Relaxed point defects in LiBa3SbO6 (R-3c)

Each is one defect in a periodic cell, named by the atoms that it adds and removes. Nearby atoms may have rearranged, and its site needn't be the most stable one. Unless it was free, the lattice is the bulk crystal's, which may come from another functional.

Sb in place of one Ba atom (Ba17Li6O36Sb7, charge +3), loosely relaxed in r2SCAN:
66
Lattice="5.1507 -8.9213 0 -5.1507 -8.9213 0 0 0 -11.5655" pbc="T T T"
O 1.34 -11.774 -10.903
Li 0.111 -6.185 -10.79
O -1.184 -12.749 -10.71
Ba 1.529 -14.759 -10.648
Ba 1.848 -9.024 -10.629
Ba 1.581 -2.84 -10.498
O -0.77 -16.419 -10.363
O -0.735 -1.343 -10.346
O -0.739 -9.668 -10.173
O -3.408 -8.845 -10.064
Sb -0.096 -11.617 -9.504
O 1.089 -7.178 -9.104
O -1.731 -6.838 -9.059
O 0.397 -4.593 -8.863
Ba 3.308 -12.027 -8.699
Li -5.095 -8.914 -8.707
Sb -1.937 -8.931 -8.686
Ba 3.302 -5.842 -8.677
O 0.375 -13.229 -8.426
O -1.736 -11.003 -8.313
O 1.113 -10.662 -8.305
Sb -0.086 -6.242 -7.855
O -3.402 -9.016 -7.28
O -0.736 -8.193 -7.207
O -0.732 -16.532 -7.046
O -0.763 -1.466 -7.012
Ba 1.59 -15.033 -6.875
Ba 1.845 -8.855 -6.745
Ba 1.542 -3.099 -6.715
Li 0.185 -11.808 -6.595
O -1.171 -5.155 -6.603
O 1.36 -6.12 -6.473
Sb 0.009 -0.073 -5.818
O 0.927 -13.244 -5.078
O -1.612 -12.117 -4.998
O 0.689 -10.496 -5.038
Ba 3.315 -11.853 -4.883
Ba -1.762 -9.156 -4.887
Ba -1.553 -14.914 -4.809
O -4.185 -7.631 -4.758
Li 0.069 -5.85 -4.768
O 0.855 -1.487 -4.725
O 3.634 -8.92 -4.558
Sb 0.023 -11.949 -3.826
O -0.867 -7.261 -3.208
O -0.61 -4.465 -3.205
O 1.668 -6.066 -3.122
Li 4.959 -8.967 -2.952
Ba -3.297 -5.873 -2.981
Ba 1.53 -8.934 -2.908
Ba -3.292 -12.005 -2.822
O 1.666 -11.815 -2.673
O -0.603 -13.419 -2.605
O -0.86 -10.615 -2.595
Sb 0.022 -5.93 -1.981
O 3.638 -8.953 -1.273
Li 0.132 -11.993 -1.067
O -4.174 -10.233 -1.058
O -4.287 -7.445 -1.056
Ba -1.545 -2.969 -0.991
Ba -1.77 -8.723 -0.924
Ba 3.31 -6.009 -0.921
O 0.683 -7.388 -0.771
O -1.608 -5.763 -0.792
O 0.924 -4.622 -0.743
Sb 0.002 -17.798 -0.01

Sb in place of one Ba atom (Ba17Li6O36Sb7, charge +1), loosely relaxed in r2SCAN:
66
Lattice="5.1507 -8.9213 0 -5.1507 -8.9213 0 0 0 -11.5655" pbc="T T T"
O 1.533 -12.086 -10.836
O -0.669 -10.328 -10.795
O -1.044 -13.126 -10.711
Ba -3.411 -11.807 -10.658
Ba 1.541 -14.84 -10.553
Ba 1.742 -9.039 -10.582
Li -0.04 -6.049 -10.605
O -0.693 -1.456 -10.383
O 4.323 -7.626 -10.319
O -3.437 -8.927 -10.152
Sb -0.03 -11.794 -9.616
O 0.984 -7.175 -8.969
O -1.608 -5.97 -8.945
O 0.711 -4.429 -8.859
Sb -2.004 -9.167 -8.719
Li 5.058 -8.936 -8.679
Ba 3.325 -5.829 -8.667
Ba -1.797 -3.121 -8.679
O -1.775 -11.212 -8.508
O 1.009 -10.597 -8.429
O 0.427 -13.234 -8.308
Sb -0.009 -5.952 -7.742
O -3.403 -9.123 -7.211
O -0.601 -16.411 -7.032
O 4.297 -10.229 -7.027
Ba 1.726 -8.755 -6.779
Ba -3.308 -6.089 -6.791
Ba 1.529 -3.047 -6.694
Li 0.182 -11.92 -6.649
O -0.676 -7.384 -6.521
O 1.609 -5.826 -6.511
O -0.922 -4.622 -6.51
Sb -5.142 -8.927 -5.811
O 0.714 -10.465 -5.052
O 0.98 -13.221 -5.035
O -1.568 -12.083 -5.048
Ba -1.754 -9.111 -4.888
Li -0.004 -5.98 -4.893
Ba -1.519 -14.872 -4.838
Ba 3.347 -11.741 -4.825
O -4.124 -7.632 -4.703
O 0.746 -1.454 -4.661
O 3.605 -8.78 -4.582
Sb 0.023 -11.916 -3.835
O -0.911 -7.268 -3.165
O 1.634 -6.086 -3.133
O -0.678 -4.465 -3.121
Ba -3.319 -12.058 -2.896
Li 5.068 -8.994 -2.916
Ba 1.535 -8.914 -2.909
Ba -3.322 -5.832 -2.911
O -0.917 -10.59 -2.655
O -0.65 -13.39 -2.635
O 1.611 -11.755 -2.617
Sb 0.007 -5.952 -1.957
O -4.212 -10.229 -1.175
O 3.577 -9.014 -1.234
O 0.781 -16.39 -1.064
Li 0.082 -11.881 -1
Ba -1.789 -8.745 -0.955
Ba 3.334 -6.083 -0.935
Ba -1.559 -3.008 -0.946
O 0.68 -7.42 -0.762
O 0.938 -4.651 -0.758
O -1.608 -5.812 -0.746
Sb 5.13 -8.941 -0.005

Sb in place of one Ba atom (Ba17Li6O36Sb7, charge +2, atomic moments summing to 0.8 μB), loosely relaxed in r2SCAN:
66
Lattice="5.1507 -8.9213 0 -5.1507 -8.9213 0 0 0 -11.5655" pbc="T T T"
O 1.415 -11.92 -10.922
O -1.113 -12.962 -10.68
Li -0.067 -6.11 -10.728
Ba 1.531 -14.785 -10.623
Ba 1.781 -9.022 -10.608
Ba -3.466 -11.767 -10.542
O -0.801 -10.031 -10.42
O 4.322 -7.553 -10.352
O -0.703 -1.388 -10.347
O -3.426 -8.818 -10.064
Sb -0.041 -11.719 -9.56
O 1.037 -7.129 -9.079
O -1.566 -5.907 -9.103
Sb -1.95 -9.15 -8.664
Li 5.117 -8.922 -8.68
O 0.754 -4.403 -8.707
Ba -1.778 -3.13 -8.686
Ba 3.319 -5.819 -8.642
O 0.455 -13.232 -8.365
O 1.105 -10.616 -8.407
O -1.695 -11.16 -8.298
Sb -0.038 -6.027 -7.842
O -3.422 -9.186 -7.194
O -0.65 -16.486 -7.058
O -0.891 -7.815 -7.124
O 4.319 -10.325 -6.96
Ba -3.39 -6.118 -6.883
Ba 1.786 -8.803 -6.78
Li 0.194 -11.914 -6.619
Ba 1.525 -3.068 -6.606
O -1.016 -4.917 -6.465
O 1.425 -6.084 -6.44
Sb 0.018 -0.035 -5.804
O 0.938 -13.222 -5.085
O 0.693 -10.469 -5.054
O -1.603 -12.1 -4.973
Ba -1.761 -9.136 -4.871
Ba -1.525 -14.901 -4.82
Ba 3.329 -11.795 -4.85
O -4.122 -7.606 -4.767
Li 0.035 -5.789 -4.816
O 3.618 -8.797 -4.572
O 0.767 -1.43 -4.59
Sb 0.032 -11.923 -3.832
O -0.852 -7.242 -3.241
O -0.598 -4.444 -3.176
O 1.694 -6.046 -3.083
Ba -3.304 -5.854 -2.973
Li 5.016 -9.035 -2.936
Ba 1.543 -8.908 -2.919
Ba -3.281 -12.028 -2.81
O 1.659 -11.783 -2.661
O -0.583 -13.391 -2.592
O -0.861 -10.587 -2.612
Sb 0.024 -5.932 -1.978
O 3.604 -9.008 -1.249
O 0.81 -16.379 -1.076
Li 0.198 -12.02 -1.099
O -4.18 -10.227 -1.089
Ba -1.535 -2.987 -0.964
Ba -1.793 -8.714 -0.944
Ba 3.323 -6.032 -0.907
O 0.653 -7.408 -0.775
O -1.627 -5.8 -0.828
O 0.896 -4.631 -0.71
Sb 5.134 -8.898 -0.003

One O vacancy (Ba48Li16O95Sb16, charge +2), relaxed in r2SCAN:
175
Lattice="10.3014 5.9475 7.7103 -10.3014 5.9475 7.7103 0 -11.8951 7.7103" pbc="T T T"
Sb 0.011 -0.005 0.022
Li 0.128 -0.228 2.763
Sb 0.004 -5.934 3.868
Sb -5.127 2.966 3.868
O -0.96 -1.079 4.497
O 1.418 0.124 4.497
Ba 1.589 -3.057 4.823
Ba -3.479 0.11 4.826
Ba 1.93 2.921 4.858
O -3.449 3.049 5.013
O -0.922 -4.581 5.051
O 4.484 1.515 5.062
Sb 0.034 -0.091 5.887
O 3.539 -3.117 6.527
O -4.476 -1.508 6.535
O 0.933 4.647 6.53
Ba 3.416 -0.156 6.746
Li 0.002 -5.959 6.765
Ba -1.851 -2.869 6.756
O -1.646 0.256 6.829
Li -5.168 2.97 6.772
Li 5.181 2.988 6.759
Ba -1.557 3.057 6.812
O 0.822 1.411 6.87
O 0.706 -1.508 6.987
Sb -5.151 -2.976 7.729
Sb 5.156 -2.972 7.722
O -0.943 -7.261 8.441
O -0.655 -4.483 8.446
O 4.195 1.648 8.429
O -3.532 2.838 8.445
O 6.75 2.816 8.445
O 1.61 -6.125 8.481
O -6.065 1.668 8.455
O -5.817 4.448 8.464
O 4.47 4.429 8.451
Ba 1.549 -8.933 8.701
Ba -3.351 -5.769 8.674
Ba 1.846 -3.178 8.732
Ba -3.633 0.011 8.691
Ba 6.696 -0.005 8.687
Ba -8.469 3.122 8.665
Ba 1.812 3.163 8.705
Ba -3.336 5.81 8.699
Ba 6.962 5.772 8.685
O 4.472 -4.43 8.924
O -3.519 -2.822 8.898
O -6.059 -1.652 8.933
O 4.214 -1.645 8.904
O -0.685 4.486 8.915
O 9.654 4.464 8.939
O -8.688 6.047 8.948
O 1.608 6.083 8.938
O -0.898 -10.6 9.001
Li 0.02 0.003 8.956
Sb 5.138 2.957 9.641
Sb -0.003 -5.96 9.659
Sb -5.141 2.985 9.66
O -1.581 -0.145 10.348
O 3.569 -9.053 10.385
O -4.427 -7.477 10.373
O 0.922 -1.32 10.371
O 8.704 -0.122 10.377
O 0.682 1.435 10.359
O -9.612 1.483 10.386
O -4.209 7.608 10.379
O 6.079 7.585 10.369
Ba -1.888 -8.689 10.498
Ba 3.37 -6.1 10.612
Li -5.153 -2.978 10.627
Ba -1.533 -2.984 10.624
Li 5.173 -2.975 10.623
Ba -6.95 0.152 10.615
Ba 3.349 0.152 10.626
Ba -1.806 2.821 10.637
Ba 8.474 2.802 10.595
Ba 3.608 5.947 10.611
Ba -6.647 5.969 10.599
Li 0.003 5.963 10.628
O -1.621 -5.808 10.833
O -4.463 1.515 10.848
O 5.813 1.492 10.836
O 3.535 3.107 10.844
O 6.074 4.261 10.849
O 0.613 -7.473 10.866
O 0.931 -4.671 10.879
O -6.751 3.145 10.864
O -4.206 4.293 10.857
Sb 0.003 -0.008 11.606
Sb -5.116 8.93 11.576
O -6.08 -4.29 12.311
O 4.233 -4.291 12.306
O -3.547 -3.122 12.301
O 6.771 -3.117 12.309
O -5.827 -1.506 12.312
O 4.487 -1.513 12.307
O -0.919 4.634 12.306
O 1.619 5.796 12.31
O -0.655 7.413 12.308
Ba -3.62 -5.932 12.548
Ba 6.697 -5.94 12.547
Ba -3.339 -0.17 12.542
Ba 6.96 -0.175 12.533
Li 5.126 2.933 12.535
Li -5.12 2.975 12.547
Ba 1.53 2.972 12.549
Ba -3.31 6.115 12.54
Ba 1.824 8.759 12.544
Li -0.005 -5.938 12.554
Ba -8.484 -2.806 12.551
Ba 1.822 -2.815 12.553
O -5.992 -7.606 12.807
O 4.235 -7.604 12.787
O -0.684 -1.471 12.777
O 9.627 -1.429 12.795
O 1.608 0.136 12.789
O -8.694 0.183 12.79
O -0.928 1.316 12.779
O 4.481 7.466 12.79
O -3.53 9.068 12.789
Sb -5.147 -2.972 13.51
Sb 5.163 -2.974 13.509
Sb 0.013 5.946 13.509
O -1.596 -6.08 14.234
O 0.688 -4.471 14.247
O -4.22 1.668 14.223
O 6.093 1.669 14.22
O 3.552 2.826 14.235
O -4.49 4.451 14.226
O 0.934 10.588 14.225
O 8.7 -6.082 14.265
O -9.619 -4.472 14.271
Ba -6.951 -5.781 14.473
Ba 3.36 -5.756 14.491
Ba -1.81 -3.127 14.479
Ba 8.502 -3.147 14.452
Ba -6.668 -0.018 14.482
Li 0.007 0.001 14.498
Ba 3.628 -0.004 14.474
Ba -1.799 3.139 14.477
Ba 3.322 5.781 14.484
Ba -1.511 8.913 14.471
O -4.467 -4.432 14.711
O 5.839 -4.437 14.712
O -6.749 -2.828 14.715
O 3.557 -2.83 14.712
O -4.216 -1.65 14.708
O 6.093 -1.657 14.71
O 0.686 4.481 14.71
O -1.593 6.092 14.709
O 0.944 7.26 14.709
Sb 0.008 -5.926 15.443
O -0.917 -1.304 16.165
O 1.621 -0.139 16.173
O -0.66 1.474 16.171
Li -5.135 -2.957 16.39
Ba 1.537 -2.96 16.405
Li 5.14 -2.978 16.386
Ba -3.319 0.175 16.397
Ba 1.819 2.811 16.411
Li 0.009 5.946 16.393
O -0.923 -4.624 16.647
O 4.492 1.509 16.643
O -3.546 3.129 16.636
Sb 0.014 0.008 17.372
O 3.564 -3.103 18.102
O -4.455 -1.497 18.093
O 0.938 4.644 18.099
Ba -1.79 -2.799 18.333
Ba 3.352 -0.165 18.335
Ba -1.516 2.983 18.326
O 0.689 -1.46 18.569
O -1.588 0.155 18.575
O 0.947 1.319 18.578
Li 0.017 -0.007 20.255

One interstitial Li atom (Ba48Li17O96Sb16, charge +1), relaxed in r2SCAN:
177
Lattice="10.3014 5.9475 7.7103 -10.3014 5.9475 7.7103 0 -11.8951 7.7103" pbc="T T T"
Sb -0.022 0.009 0.063
Li 0.131 1.04 2.769
Li 0.171 -1.033 3.009
O 1.508 -0.214 4.428
O -0.946 -1.365 4.539
O -0.663 1.484 4.488
Ba -3.375 0.162 4.791
Ba 1.835 2.889 4.841
Ba 1.558 -3.074 4.888
O 4.441 1.521 5.05
O -0.947 -4.658 5.079
O -3.577 3.135 5.066
Sb -0.019 -0.002 5.722
O 3.542 -3.131 6.518
O -4.491 -1.501 6.5
O 0.915 4.65 6.502
Li -0.023 -5.943 6.748
Ba -1.828 -2.81 6.741
Ba 3.322 -0.172 6.726
Ba -1.546 2.988 6.725
Li 5.134 2.978 6.743
Li -5.168 2.979 6.753
O 0.671 -1.447 6.935
O -1.618 0.166 6.908
O 0.934 1.316 6.892
Sb 5.144 -2.973 7.718
O -0.947 -7.228 8.416
O 1.595 -6.063 8.432
O -0.682 -4.454 8.442
O -6.089 1.653 8.435
O 4.187 1.653 8.419
O -3.562 2.838 8.434
O 6.725 2.822 8.43
O -5.861 4.436 8.446
O 4.451 4.44 8.433
Ba 1.556 -8.814 8.612
Li -0.007 -0.001 8.643
Ba -3.368 -5.753 8.667
Ba 1.8 -3.128 8.686
Ba -3.637 0.011 8.655
Ba 6.647 -0.015 8.666
Ba -8.464 3.063 8.652
Ba 1.787 3.136 8.663
Ba -3.351 5.785 8.674
Ba 6.926 5.795 8.703
O 4.466 -4.431 8.921
O -3.56 -2.817 8.9
O -6.096 -1.651 8.904
O 4.2 -1.651 8.901
O -0.693 4.479 8.895
O 1.582 6.096 8.914
O -0.958 -10.52 8.951
O 9.637 4.47 9.005
O -8.807 6.165 9.083
Sb -0.017 -5.926 9.634
Sb -5.165 2.972 9.644
Sb 5.112 2.97 9.626
O -1.62 -0.144 10.343
O 0.657 1.463 10.342
O 3.526 -9.05 10.36
O -4.508 -7.438 10.381
O 0.914 -1.317 10.356
O 8.675 -0.15 10.371
O -9.656 1.485 10.394
O -4.238 7.614 10.366
O 6.048 7.628 10.371
Ba -1.922 -8.638 10.591
Ba 3.335 -6.085 10.608
Li -5.165 -2.969 10.596
Ba -1.549 -2.963 10.601
Li 5.137 -2.968 10.612
Ba -6.966 0.147 10.599
Ba 3.32 0.16 10.599
Ba 8.384 2.704 10.614
Ba -1.827 2.817 10.596
Ba -6.652 5.953 10.603
Li -0.021 5.952 10.603
Ba 3.59 5.952 10.603
O 0.643 -7.421 10.815
O -1.628 -5.788 10.832
O 0.917 -4.632 10.849
O -4.488 1.508 10.836
O 5.794 1.501 10.827
O -6.779 3.112 10.844
O 3.511 3.116 10.825
O -4.24 4.291 10.842
O 6.049 4.277 10.835
Sb 5.138 -8.909 11.563
Sb -0.018 0.004 11.552
Sb 10.285 -0.012 11.571
Sb 5.111 8.935 11.581
O -6.102 -4.289 12.307
O 4.205 -4.286 12.303
O -3.559 -3.122 12.29
O 6.741 -3.119 12.306
O -5.836 -1.508 12.288
O 4.461 -1.507 12.301
O -0.956 4.641 12.288
O 1.582 5.808 12.291
O -0.693 7.425 12.311
Ba -3.655 -5.924 12.542
Li -0.024 -5.926 12.529
Ba -8.503 -2.809 12.522
Ba 1.793 -2.8 12.537
Ba -3.346 -0.159 12.524
Ba 6.934 -0.183 12.538
Li -5.148 2.97 12.532
Ba 1.504 2.973 12.523
Li 5.12 2.973 12.523
Ba -3.35 6.119 12.532
Ba 1.787 8.767 12.543
Ba 6.665 -5.948 12.55
O -6.116 -7.592 12.789
O 4.212 -7.591 12.771
O -0.695 -1.457 12.757
O 9.618 -1.484 12.763
O -8.706 0.124 12.774
O 1.586 0.152 12.757
O -0.947 1.322 12.753
O 4.451 7.463 12.774
O -3.562 9.068 12.774
Sb -5.159 -2.966 13.491
Sb 5.133 -2.971 13.505
Sb -0.021 5.946 13.494
O -1.623 -6.088 14.213
O 0.652 -4.47 14.227
O -4.227 1.66 14.225
O 6.066 1.665 14.209
O 3.528 2.834 14.211
O -4.495 4.438 14.217
O 8.685 -6.106 14.294
O -9.628 -4.491 14.278
O 0.936 10.589 14.315
Ba 3.324 5.772 14.446
Ba -6.981 -5.766 14.482
Ba 3.323 -5.764 14.47
Ba -1.823 -3.125 14.461
Ba 8.472 -3.127 14.464
Ba -6.663 0.005 14.458
Li -0.018 0.005 14.459
Ba 3.597 0.005 14.459
Ba -1.824 3.134 14.456
Ba -1.547 8.916 14.481
O -4.496 -4.429 14.701
O 5.811 -4.435 14.706
O -6.762 -2.807 14.689
O 3.528 -2.823 14.706
O 6.066 -1.655 14.709
O -4.229 -1.65 14.693
O 0.652 4.477 14.689
O -1.623 6.095 14.702
O 0.914 7.252 14.704
Sb -0.021 -5.938 15.421
Sb 5.133 2.982 15.412
O -0.946 -1.313 16.165
O 1.587 -0.142 16.162
O -0.694 1.466 16.161
Li -5.15 -2.961 16.386
Ba 1.503 -2.964 16.394
Li 5.119 -2.963 16.394
Ba -3.345 0.169 16.392
Ba 1.793 2.809 16.381
Li -0.025 5.932 16.386
O -0.956 -4.633 16.628
O 4.461 1.518 16.617
O -3.558 3.132 16.628
Sb -0.017 0.005 17.366
O 3.51 -3.106 18.092
O -4.486 -1.497 18.082
O 0.917 4.641 18.067
Ba -1.827 -2.808 18.321
Ba 3.32 -0.151 18.318
Ba -1.549 2.972 18.317
O 0.658 -1.454 18.576
O -1.62 0.152 18.575
O 0.914 1.325 18.564
Li -0.008 0.007 20.275

One Li vacancy (Ba48Li15O96Sb16, charge -1), relaxed in r2SCAN:
175
Lattice="10.3014 5.9475 7.7103 -10.3014 5.9475 7.7103 0 -11.8951 7.7103" pbc="T T T"
Sb 0 -5.928 3.848
Sb -5.132 2.963 3.847
Sb 5.132 2.964 3.847
O -0.971 -1.368 4.743
O 1.668 -0.163 4.742
O -0.697 1.521 4.74
Ba 1.506 -2.937 4.839
Ba -3.294 0.162 4.838
Ba 1.788 2.771 4.837
O -0.935 -4.626 5.056
O 4.469 1.502 5.052
O -3.535 3.118 5.054
Sb 0 -0.001 5.825
O 3.547 -3.123 6.522
O -4.478 -1.509 6.524
O 0.932 4.634 6.52
Li 0.003 -5.948 6.747
Li -5.152 2.971 6.747
Li 5.149 2.976 6.747
Ba -1.806 -2.815 6.789
Ba 3.34 -0.157 6.788
Ba -1.534 2.97 6.787
O 0.67 -1.467 7.063
O -1.605 0.152 7.063
O 0.936 1.313 7.062
Sb -5.153 -2.975 7.721
Sb 5.154 -2.975 7.72
Sb 0 5.951 7.72
O -0.934 -7.269 8.437
O 1.607 -6.106 8.441
O -6.093 1.663 8.441
O 6.766 2.83 8.44
O -5.833 4.446 8.441
O 4.487 4.446 8.442
O -0.668 -4.496 8.456
O 4.23 1.671 8.454
O -3.561 2.829 8.454
Ba 1.506 -8.959 8.654
Ba -3.329 -5.806 8.678
Ba 1.813 -3.137 8.689
Ba -3.623 0 8.689
Li 0.001 0.001 8.693
Ba 6.693 0.02 8.678
Ba 1.812 3.138 8.689
Ba -8.513 3.177 8.657
Ba -3.364 5.786 8.677
Ba 7.007 5.785 8.655
O -0.971 -10.527 8.75
O 9.604 4.427 8.753
O -8.634 6.111 8.751
O 4.486 -4.448 8.916
O -3.561 -2.832 8.941
O -6.094 -1.661 8.918
O 4.233 -1.669 8.94
O -0.671 4.498 8.938
O 1.609 6.107 8.917
Sb 0 -5.967 9.646
Sb -5.169 2.984 9.646
Sb 5.169 2.985 9.646
O 3.526 -9.077 10.361
O -4.469 -7.465 10.355
O 0.935 -1.314 10.385
O -1.607 -0.15 10.386
O 8.7 -0.137 10.353
O -9.626 1.485 10.363
O 0.673 1.469 10.387
O -4.231 7.604 10.353
O 6.099 7.594 10.36
Ba -1.756 -8.852 10.601
Ba 3.328 -6.131 10.602
Li -5.151 -2.973 10.602
Ba -1.521 -2.976 10.607
Li 5.15 -2.975 10.602
Ba -6.974 0.183 10.602
Ba 3.339 0.171 10.607
Ba -1.817 2.806 10.607
Ba 8.545 2.905 10.602
Ba -6.79 5.948 10.602
Li 0.001 5.948 10.602
Ba 3.645 5.948 10.602
O 0.676 -7.432 10.841
O -4.492 1.517 10.85
O 5.832 1.518 10.849
O -6.775 3.129 10.843
O 6.099 4.301 10.844
O -1.601 -5.81 10.85
O 0.933 -4.648 10.851
O 3.56 3.131 10.851
O -4.231 4.291 10.851
Sb 0 0.001 11.581
O -6.069 -4.279 12.264
O 4.207 -4.286 12.286
O -3.536 -3.116 12.291
O 6.74 -3.115 12.264
O -5.816 -1.499 12.288
O 4.468 -1.503 12.292
O -0.932 4.622 12.291
O 1.609 5.788 12.287
O -0.671 7.397 12.266
Ba -3.609 -5.967 12.526
Li 0 -5.964 12.537
Ba 6.678 -5.947 12.514
Ba -8.489 -2.81 12.515
Ba 1.809 -2.814 12.53
Ba -3.342 -0.159 12.53
Ba 6.973 -0.142 12.526
Li -5.166 2.982 12.537
Ba 1.534 2.975 12.53
Li 5.166 2.983 12.538
Ba -3.363 6.109 12.526
Ba 1.812 8.757 12.515
O -6.071 -7.618 12.75
O 9.633 -1.452 12.748
O -3.561 9.066 12.75
O 4.208 -7.611 12.763
O -0.671 -1.467 12.779
O -8.695 0.159 12.763
O 1.606 0.151 12.781
O -0.934 1.314 12.781
O 4.487 7.449 12.761
Sb -5.148 -2.972 13.484
Sb 5.148 -2.972 13.483
Sb 0 5.945 13.484
O 8.697 -6.1 14.14
O -9.632 -4.48 14.14
O 0.936 10.582 14.142
O -1.606 -6.09 14.232
O 0.675 -4.481 14.226
O -4.218 1.657 14.224
O 6.078 1.656 14.233
O 3.545 2.827 14.225
O -4.471 4.437 14.234
Ba -6.961 -5.79 14.415
Ba 8.495 -3.132 14.415
Ba -1.534 8.925 14.416
Ba 3.344 -5.792 14.457
Ba -1.814 -3.143 14.457
Ba -6.688 0 14.457
Li 0 0 14.457
Ba 3.629 0 14.457
Ba -1.814 3.143 14.457
Ba 3.344 5.792 14.457
O -4.471 -4.437 14.68
O 5.823 -4.438 14.68
O -6.754 -2.824 14.682
O 3.544 -2.827 14.689
O -4.219 -1.657 14.69
O 6.077 -1.655 14.682
O 0.675 4.482 14.688
O -1.606 6.089 14.682
O 0.932 7.261 14.684
O -0.934 -1.314 16.133
O 1.606 -0.151 16.133
O -0.671 1.467 16.135
Li -5.165 -2.982 16.377
Ba 1.533 -2.975 16.384
Li 5.166 -2.983 16.377
Ba -3.342 0.159 16.385
Ba 1.81 2.815 16.384
Li 0 5.964 16.377
O -0.932 -4.622 16.624
O 4.468 1.503 16.623
O -3.536 3.116 16.623
Sb 0 0 17.333
O 3.561 -3.131 18.063
O -4.492 -1.517 18.065
O 0.932 4.648 18.063
Ba -1.817 -2.806 18.307
Ba 3.339 -0.171 18.307
Ba -1.521 2.976 18.307
O 0.673 -1.468 18.527
O -1.607 0.15 18.528
O 0.935 1.315 18.529
Li 0.001 -0.001 20.221
Sb 0 0.002 23.088
